Relaxed structures from a DFT study of these cases:
- Pt (Fm-3m)
- pseudomorphic Pt on Pd(110)

They can include metastable forms and reference structures, such as a clean host or a free molecule. Learned potentials proposed many of the starting structures, and made any amorphous part.

Whole layers (Pd11Pt, net moment 5.4 μB), relaxed in r2SCAN+rVV10 with the first 3 atoms held:
12
Lattice="2.7509 0 0 0 3.8904 0 0 0 35.8" pbc="T T F"
Pd 0 0 2
Pd 1.375 1.945 3.376
Pd 0 0 4.751
Pd 1.375 1.945 6.14
Pd 0 0 7.509
Pd 1.375 1.945 8.892
Pd 0 0 10.266
Pd 1.375 1.945 11.652
Pd 0 0 13.018
Pd 1.375 1.945 14.386
Pd 0 0 15.855
Pt 1.375 1.945 17.051

Whole layers (Pd11Pt), relaxed in PBEsol with the first 3 atoms held:
12
Lattice="2.7403 0 0 0 3.8754 0 0 0 35.6618" pbc="T T F"
Pd 0 0 1.992
Pd 1.37 1.938 3.362
Pd 0 0 4.733
Pd 1.37 1.938 6.112
Pd 0 0 7.474
Pd 1.37 1.938 8.849
Pd 0 0 10.213
Pd 1.37 1.938 11.586
Pd 0 0 12.953
Pd 1.37 1.938 14.302
Pd 0 0 15.779
Pt 1.37 1.938 16.959

Whole layers (Pd11Pt), relaxed in rev-vdW-DF2 with the first 3 atoms held:
12
Lattice="2.769 0 0 0 3.916 0 0 0 36.0356" pbc="T T F"
Pd 0 0 2.013
Pd 1.385 1.958 3.398
Pd 0 0 4.782
Pd 1.385 1.958 6.177
Pd 0 0 7.553
Pd 1.385 1.958 8.942
Pd 0 0 10.32
Pd 1.385 1.958 11.707
Pd 0 0 13.088
Pd 1.385 1.958 14.452
Pd 0 0 15.942
Pt 1.385 1.958 17.139

Whole layers (Pd11Pt, net moment 3.6 μB), relaxed in RPBE with the first 3 atoms held:
12
Lattice="2.8144 0 0 0 3.9801 0 0 0 36.6255" pbc="T T F"
Pd 0 0 2.046
Pd 1.407 1.99 3.453
Pd 0 0 4.86
Pd 1.407 1.99 6.279
Pd 0 0 7.677
Pd 1.407 1.99 9.089
Pd 0 0 10.493
Pd 1.407 1.99 11.906
Pd 0 0 13.305
Pd 1.407 1.99 14.693
Pd 0 0 16.225
Pt 1.407 1.99 17.402

Whole layers (Pd11Pt2), relaxed in PBEsol with the first 3 atoms held:
13
Lattice="2.7403 0 0 0 3.8754 0 0 0 35.6618" pbc="T T F"
Pd 0 0 1.992
Pd 1.37 1.938 3.362
Pd 0 0 4.733
Pd 1.37 1.938 6.112
Pd 0 0 7.473
Pd 1.37 1.938 8.847
Pd 0 0 10.216
Pd 1.37 1.938 11.581
Pd 0 0 12.95
Pd 1.37 1.938 14.324
Pd 0 0 15.673
Pt 1.37 1.938 17.169
Pt 0.001 0 18.353

Whole layers (Pd11Pt2), relaxed in rev-vdW-DF2 with the first 3 atoms held:
13
Lattice="2.769 0 0 0 3.916 0 0 0 36.0356" pbc="T T F"
Pd 0 0 2.013
Pd 1.385 1.958 3.398
Pd 0 0 4.782
Pd 1.384 1.958 6.176
Pd 2.769 0 7.552
Pd 1.384 1.958 8.939
Pd 2.768 0 10.322
Pd 1.383 1.958 11.702
Pd 2.768 0 13.085
Pd 1.383 1.958 14.473
Pd 2.768 0 15.835
Pt 1.383 1.958 17.347
Pt 2.768 0 18.542

Whole layers (Pd11Pt2, net moment 3 μB), relaxed in RPBE with the first 3 atoms held:
13
Lattice="2.8144 0 0 0 3.9801 0 0 0 36.6255" pbc="T T F"
Pd 0 0 2.046
Pd 1.407 1.99 3.453
Pd 0 0 4.86
Pd 1.407 1.99 6.28
Pd 2.814 0 7.676
Pd 1.407 1.99 9.089
Pd 2.814 0 10.495
Pd 1.407 1.99 11.898
Pd 2.814 0 13.306
Pd 1.406 1.99 14.715
Pd 2.814 0 16.093
Pt 1.407 1.99 17.66
Pt 0 0 18.807

Whole layers (Pd11Pt2, net moment 4.4 μB), relaxed in r2SCAN+rVV10 with the first 3 atoms held:
13
Lattice="2.7509 0 0 0 3.8904 0 0 0 35.8" pbc="T T F"
Pd 0 0 2
Pd 1.375 1.945 3.376
Pd 0 0 4.751
Pd 1.375 1.945 6.143
Pd 0 0 7.507
Pd 1.375 1.945 8.89
Pd 0 0 10.269
Pd 1.375 1.945 11.641
Pd 0 0 13.028
Pd 1.375 1.945 14.396
Pd 0 0 15.835
Pt 1.375 1.945 17.152
Pt 1.375 0 18.767

Whole layers (Pd11Pt2, net moment 4.3 μB), relaxed in r2SCAN+rVV10 with the first 3 atoms held:
13
Lattice="2.7509 0 0 0 3.8904 0 0 0 35.8" pbc="T T F"
Pd 0 0 2
Pd 1.375 1.945 3.376
Pd 0 0 4.751
Pd 1.375 1.945 6.141
Pd 0 0 7.505
Pd 1.375 1.945 8.89
Pd 0 0 10.263
Pd 1.375 1.945 11.643
Pd 0 0 13.015
Pd 1.375 1.945 14.419
Pd 0 0 15.748
Pt 0 1.945 17.525
Pt 1.375 0 18.446

Whole layers (Pd11Pt2, net moment 3.9 μB), relaxed in r2SCAN+rVV10 with the first 3 atoms held:
13
Lattice="2.7509 0 0 0 3.8904 0 0 0 35.8" pbc="T T F"
Pd 0 0 2
Pd 1.375 1.945 3.376
Pd 0 0 4.751
Pd 1.375 1.945 6.141
Pd 0 0 7.504
Pd 1.375 1.945 8.887
Pd 0 0 10.261
Pd 1.375 1.945 11.64
Pd 0 0 13.013
Pd 1.375 1.945 14.426
Pd 0 0 15.727
Pt 0 1.945 17.376
Pt 0 0 18.986

Whole layers (Pd11Pt2, net moment 5.3 μB), relaxed in r2SCAN+rVV10 with the first 3 atoms held:
13
Lattice="2.7509 0 0 0 3.8904 0 0 0 35.8" pbc="T T F"
Pd 0 0 2
Pd 1.375 1.945 3.376
Pd 0 0 4.751
Pd 1.375 1.945 6.142
Pd 2.749 0 7.507
Pd 1.372 1.945 8.893
Pd 2.746 3.89 10.269
Pd 1.369 1.945 11.642
Pd 2.743 3.89 13.023
Pd 1.367 1.944 14.398
Pd 2.742 3.89 15.755
Pt 1.366 1.944 17.266
Pt 2.741 3.889 18.443

Whole layers (Pd11Pt3), relaxed in PBEsol with the first 3 atoms held:
14
Lattice="2.7403 0 0 0 3.8754 0 0 0 35.6618" pbc="T T F"
Pd 0 0 1.992
Pd 1.37 1.938 3.362
Pd 0 0 4.733
Pd 1.37 1.938 6.112
Pd 0 0 7.475
Pd 1.37 1.938 8.848
Pd 0 0 10.216
Pd 1.37 1.938 11.589
Pd 0 0 12.949
Pd 1.37 1.938 14.325
Pd 0 0 15.699
Pt 1.37 1.938 17.057
Pt 0 0 18.542
Pt 1.37 1.938 19.764

Whole layers (Pd11Pt3), relaxed in rev-vdW-DF2 with the first 3 atoms held:
14
Lattice="2.769 0 0 0 3.916 0 0 0 36.0356" pbc="T T F"
Pd 0 0 2.013
Pd 1.385 1.958 3.398
Pd 0 0 4.782
Pd 1.385 1.958 6.177
Pd 0 0 7.554
Pd 1.385 1.958 8.941
Pd 0 0 10.324
Pd 1.385 1.958 11.711
Pd 0 0 13.085
Pd 1.385 1.958 14.476
Pd 0 0 15.862
Pt 1.385 1.958 17.233
Pt 0 0 18.732
Pt 1.384 1.958 19.966

Whole layers (Pd11Pt3, net moment 3 μB), relaxed in RPBE with the first 3 atoms held:
14
Lattice="2.8144 0 0 0 3.9801 0 0 0 36.6255" pbc="T T F"
Pd 0 0 2.046
Pd 1.407 1.99 3.453
Pd 0 0 4.86
Pd 1.407 1.99 6.281
Pd 0 0 7.678
Pd 1.407 1.99 9.089
Pd 0 0 10.498
Pd 1.407 1.99 11.907
Pd 0 0 13.303
Pd 1.407 1.99 14.722
Pd 2.814 0 16.124
Pt 1.407 1.99 17.502
Pt 2.814 0 19.027
Pt 1.407 1.99 20.229

Whole layers (Pd11Pt3, net moment 4.8 μB), relaxed in r2SCAN+rVV10 with the first 3 atoms held:
14
Lattice="2.7509 0 0 0 3.8904 0 0 0 35.8" pbc="T T F"
Pd 0 0 2
Pd 1.375 1.945 3.376
Pd 0 0 4.751
Pd 1.374 1.945 6.141
Pd 2.749 0 7.508
Pd 1.372 1.945 8.89
Pd 2.746 0 10.264
Pd 1.37 1.945 11.646
Pd 2.744 0 13.014
Pd 1.368 1.945 14.4
Pd 2.742 0 15.779
Pt 1.367 1.945 17.217
Pt 2.742 0 18.561
Pt 2.743 1.945 20.194

Whole layers (Pd11Pt3, net moment 4.4 μB), relaxed in r2SCAN+rVV10 with the first 3 atoms held:
14
Lattice="2.7509 0 0 0 3.8904 0 0 0 35.8" pbc="T T F"
Pd 0 0 2
Pd 1.375 1.945 3.376
Pd 0 0 4.751
Pd 1.375 1.945 6.142
Pd 0 0 7.508
Pd 1.375 1.945 8.89
Pd 0 0 10.267
Pd 1.375 1.945 11.645
Pd 0 0 13.021
Pd 1.375 1.945 14.398
Pd 0 0 15.812
Pt 1.375 1.945 17.124
Pt 1.375 0 18.795
Pt 1.375 1.945 20.43

Whole layers (Pd11Pt3, net moment 5.4 μB), relaxed in r2SCAN+rVV10 with the first 3 atoms held:
14
Lattice="2.7509 0 0 0 3.8904 0 0 0 35.8" pbc="T T F"
Pd 0 0 2
Pd 1.375 1.945 3.376
Pd 0 0 4.751
Pd 1.373 1.945 6.142
Pd 2.746 0 7.509
Pd 1.367 1.945 8.891
Pd 2.74 0 10.269
Pd 1.363 1.945 11.649
Pd 2.736 0 13.017
Pd 1.358 1.945 14.405
Pd 2.732 0 15.778
Pt 1.355 1.945 17.147
Pt 2.73 0 18.635
Pt 1.354 1.945 19.852

Whole layers (Pd11Pt3, net moment 4.1 μB), relaxed in r2SCAN+rVV10 with the first 3 atoms held:
14
Lattice="2.7509 0 0 0 3.8904 0 0 0 35.8" pbc="T T F"
Pd 0 0 2
Pd 1.375 1.945 3.376
Pd 0 0 4.751
Pd 1.375 1.945 6.14
Pd 0 0 7.505
Pd 1.375 1.945 8.889
Pd 0 0 10.259
Pd 1.375 1.945 11.645
Pd 0 0 13.01
Pd 1.375 1.945 14.427
Pd 0 0 15.745
Pt 0 1.945 17.457
Pt 1.375 0 18.655
Pt 1.375 1.945 20.305

Whole layers (Pd11Pt3, net moment 4.5 μB), relaxed in r2SCAN+rVV10 with the first 3 atoms held:
14
Lattice="2.7509 0 0 0 3.8904 0 0 0 35.8" pbc="T T F"
Pd 0 0 2
Pd 1.375 1.945 3.376
Pd 0 0 4.751
Pd 1.375 1.945 6.141
Pd 0 0 7.506
Pd 1.375 1.945 8.889
Pd 0 0 10.263
Pd 1.375 1.945 11.644
Pd 0 0 13.008
Pd 1.375 1.945 14.437
Pd 0 0 15.719
Pt 0 1.945 17.365
Pt 0 0 19.153
Pt 1.375 1.945 20.113

Whole layers (Pd11Pt3, net moment 4.2 μB), relaxed in r2SCAN+rVV10 with the first 3 atoms held:
14
Lattice="2.7509 0 0 0 3.8904 0 0 0 35.8" pbc="T T F"
Pd 0 0 2
Pd 1.375 1.945 3.376
Pd 0 0 4.751
Pd 1.375 1.945 6.141
Pd 0 0 7.506
Pd 1.375 1.945 8.889
Pd 0 0 10.263
Pd 1.375 1.945 11.644
Pd 0 0 13.01
Pd 1.375 1.945 14.44
Pd 0 0 15.716
Pt 0 1.945 17.389
Pt 0 0 19.047
Pt 0 1.945 20.68

Whole layers (Pd11Pt, net moment 5 μB), relaxed in r2SCAN+rVV10 with the first 3 atoms held:
12
Lattice="2.7509 0 0 0 3.8904 0 0 0 35.8" pbc="T T F"
Pd 0 0 2
Pd 1.375 1.945 3.376
Pd 0 0 4.751
Pd 1.375 1.945 6.141
Pd 0 0 7.508
Pd 1.375 1.945 8.889
Pd 0 0 10.266
Pd 1.375 1.945 11.641
Pd 0 0 13.016
Pd 1.375 1.945 14.395
Pt 0 0 15.828
Pd 1.375 1.945 17.096

Whole layers (Pd11Pt), relaxed in PBEsol with the first 3 atoms held:
12
Lattice="2.7403 0 0 0 3.8754 0 0 0 35.6618" pbc="T T F"
Pd 0 0 1.992
Pd 1.37 1.938 3.362
Pd 0 0 4.733
Pd 1.37 1.938 6.111
Pd 0 0 7.475
Pd 1.37 1.938 8.846
Pd 0 0 10.215
Pd 1.37 1.938 11.58
Pd 0 0 12.957
Pd 1.37 1.938 14.319
Pt 0 0 15.758
Pd 1.37 1.938 17.001

Whole layers (Pd11Pt), relaxed in rev-vdW-DF2 with the first 3 atoms held:
12
Lattice="2.769 0 0 0 3.916 0 0 0 36.0356" pbc="T T F"
Pd 0 0 2.013
Pd 1.385 1.958 3.398
Pd 0 0 4.782
Pd 1.385 1.958 6.176
Pd 0 0 7.554
Pd 1.385 1.958 8.939
Pd 0 0 10.323
Pd 1.385 1.958 11.702
Pd 0 0 13.092
Pd 1.385 1.958 14.47
Pt 0 0 15.92
Pd 1.385 1.958 17.186

Whole layers (Pd11Pt, net moment 3.2 μB), relaxed in RPBE with the first 3 atoms held:
12
Lattice="2.8144 0 0 0 3.9801 0 0 0 36.6255" pbc="T T F"
Pd 0 0 2.046
Pd 1.407 1.99 3.453
Pd 0 0 4.86
Pd 1.407 1.99 6.28
Pd 0 0 7.679
Pd 1.407 1.99 9.088
Pd 0 0 10.497
Pd 1.407 1.99 11.899
Pd 0 0 13.31
Pd 1.407 1.99 14.713
Pt 0 0 16.179
Pd 1.407 1.99 17.45
